Relaxed surfaces of Nd2NiIrC4 (Pmm2)

Miller indices refer to the conventional cell with roughly a = 3.8 Å, b = 4.6 Å, c = 6.4 Å. A slab's termination, or an adsorbate's site, needn't be the most stable one. Unless it was free, the lattice is the bulk crystal's, which may come from another functional.

A (100) slab with O added as an adsorbate (16 C, 4 Ir, 8 Nd, 4 Ni and 1 O atoms), relaxed in RPBE with the first 18 atoms held:
33
Lattice="4.6353 6.4172 0 -4.6353 6.4172 0 0 0 23.2367" pbc="T T F"
Nd 0 0.019 6.834
Nd 0 6.436 6.834
Ni 0 4 8.403
C -3.001 5.13 8.407
C -1.634 5.13 8.407
C 1.634 5.13 8.407
C 3.001 5.13 8.407
Ir -2.318 7.214 8.38
Ir 2.318 7.214 8.38
Ni 0 10.417 8.403
C -0.674 2.103 8.452
C 0.674 2.103 8.452
C -0.674 8.52 8.452
C 0.674 8.52 8.452
Nd -2.318 3.231 10.368
Nd 2.318 3.231 10.368
Nd 0 6.397 10.368
Nd 0 12.814 10.368
Ni 0 10.432 12.052
Ni 0 4.015 12.22
C -3.015 5.189 12.154
C -1.628 5.183 12.177
C 1.628 5.183 12.177
C 3.015 5.19 12.154
C -0.671 8.439 12.16
C 0.671 8.439 12.16
C -0.672 2.097 12.348
C 0.672 2.097 12.348
Ir -2.322 7.197 12.271
Ir 2.322 7.197 12.271
Nd -1.884 9.694 14.037
Nd 1.884 9.693 14.037
O 0 9.69 15.157

A (100) slab with O added as an adsorbate (16 C, 4 Ir, 8 Nd, 4 Ni and 1 O atoms), relaxed in RPBE with the first 18 atoms held:
33
Lattice="4.6353 6.4172 0 -4.6353 6.4172 0 0 0 23.2367" pbc="T T F"
Nd -2.318 3.277 6.868
Nd 2.318 3.277 6.868
C -0.672 2.036 8.444
C 0.672 2.036 8.444
Ni 0 4.005 8.45
Ir -2.318 7.164 8.426
Ir 2.318 7.164 8.426
C -0.672 8.454 8.444
C 0.672 8.454 8.444
Ni 0 10.422 8.45
C -3.021 5.17 8.52
C -1.614 5.17 8.52
C 1.614 5.17 8.52
C 3.021 5.17 8.52
Nd -2.318 3.231 10.368
Nd 2.318 3.231 10.368
Nd 0 6.397 10.368
Nd 0 12.814 10.368
Ir -2.318 7.218 12.126
C 0.663 2.112 12.194
Ni 0.002 4.005 12.245
C -3 5.109 12.196
C -1.636 5.109 12.196
C -0.663 8.529 12.194
Ni -0.002 10.422 12.245
C -0.67 2.038 12.339
C 1.632 5.196 12.315
C 3.003 5.196 12.315
C 0.67 8.455 12.339
Ir 2.318 7.235 12.413
Nd -4.168 6.394 14.111
Nd -0.468 6.394 14.111
O -2.318 6.305 15.294

A (100) slab (16 C, 4 Ir, 8 Nd and 4 Ni atoms), relaxed in RPBE with the first 18 atoms held:
32
Lattice="4.6353 6.4172 0 -4.6353 6.4172 0 0 0 23.2367" pbc="T T F"
Nd 0 0.019 6.834
Nd 0 6.436 6.834
Ni 0 4 8.403
C -3.001 5.13 8.407
C -1.634 5.13 8.407
C 1.634 5.13 8.407
C 3.001 5.13 8.407
Ir -2.318 7.214 8.38
Ir 2.318 7.214 8.38
Ni 0 10.417 8.403
C -0.674 2.103 8.452
C 0.674 2.103 8.452
C -0.674 8.52 8.452
C 0.674 8.52 8.452
Nd -2.318 3.231 10.368
Nd 2.318 3.231 10.368
Nd 0 6.397 10.368
Nd 0 12.814 10.368
C -3.021 5.17 12.214
C -1.614 5.17 12.214
C 1.614 5.17 12.214
C 3.021 5.17 12.214
C -0.672 2.037 12.296
C 0.672 2.037 12.296
Ni 0 4.004 12.287
Ir -2.318 7.164 12.312
Ir 2.318 7.164 12.312
C -0.672 8.453 12.294
C 0.672 8.453 12.294
Ni 0 10.421 12.285
Nd -2.319 3.277 13.869
Nd 2.319 3.277 13.869
